Relaxed point defects in CaNbPd6 (P4/mmm)

Each is one defect in a periodic cell, named by the atoms that it adds and removes. Nearby atoms may have rearranged, and its site needn't be the most stable one. Unless it was free, the lattice is the bulk crystal's, which may come from another functional.

One interstitial B atom (BCa8Nb8Pd48), relaxed in r2SCAN with the lattice free:
65
Lattice="-8.0271 -8.0271 0 8.0271 0 -8.0614 16.0543 -16.0543 -16.1228" pbc="T T T"
Nb 16.013 -20.024 -20.209
Nb 12.036 -20.075 -20.142
Nb 16.064 -16.047 -20.142
Pd 12.05 -22.075 -18.291
Pd 14.047 -20.058 -18.295
Pd 12.053 -18.064 -18.295
Pd 16.047 -18.058 -18.295
Pd 14.053 -16.064 -18.295
Pd 18.063 -16.061 -18.291
Pd 16.05 -14.047 -18.291
Pd 18.063 -12.034 -18.291
Ca 8.035 -24.076 -16.129
Ca 8.035 -20.074 -16.129
Ca 12.037 -20.074 -16.129
Pd 10.036 -18.063 -16.116
Pd 14.05 -18.061 -16.13
Ca 12.067 -16.079 -16.113
Pd 14.052 -14.047 -16.116
Ca 12.067 -12.016 -16.113
Ca 16.032 -8.051 -16.113
Pd 10.036 -14.047 -15.927
Pd 6.022 -20.068 -13.97
Pd 8.03 -18.06 -13.97
Pd 6.024 -16.054 -13.97
Pd 10.036 -16.069 -13.953
Pd 8.015 -14.047 -13.953
Pd 12.057 -14.047 -13.953
Pd 10.036 -12.026 -13.953
Pd 12.043 -10.035 -13.97
Pd 6.023 -18.061 -12.109
Pd 6.015 -14.047 -12.102
Pd 10.036 -14.047 -12.102
Nb 8.037 -12.048 -12.081
Pd 10.036 -10.026 -12.102
Nb 12.087 -8.071 -12.147
Pd 10.036 -6.02 -12.082
Pd 4.083 -14.047 -10.201
Pd 6.026 -12.031 -10.234
Pd 4.026 -10.031 -10.234
Pd 8.019 -10.037 -10.234
Pd 10.036 -8.095 -10.201
Pd 6.02 -8.037 -10.234
Pd 7.962 -6.02 -10.201
Pd 10.036 -3.946 -10.201
B 2.009 -14.047 -9.908
Pd 2.009 -10.032 -8.055
Pd 6.023 -10.034 -8.068
Ca 4.01 -8.021 -8.067
Pd 2.009 -6.02 -8.061
Pd 6.021 -6.02 -8.055
Ca 8.005 -3.989 -8.052
Pd -2.004 -12.041 -5.909
Pd 0.003 -10.035 -5.909
Pd -2.005 -8.027 -5.909
Pd 2.009 -8.023 -5.895
Pd 0.006 -6.02 -5.895
Pd 4.012 -6.02 -5.895
Pd 2.009 -4.017 -5.895
Pd 4.015 -2.006 -5.909
Nb -0.042 -8.071 -4.086
Nb 4.06 -3.969 -4.086
Pd -2.004 -10.034 -4.048
Nb -4.019 -8.02 -4.019
Pd -1.997 -6.02 -4.041
Pd 2.009 -2.015 -4.041
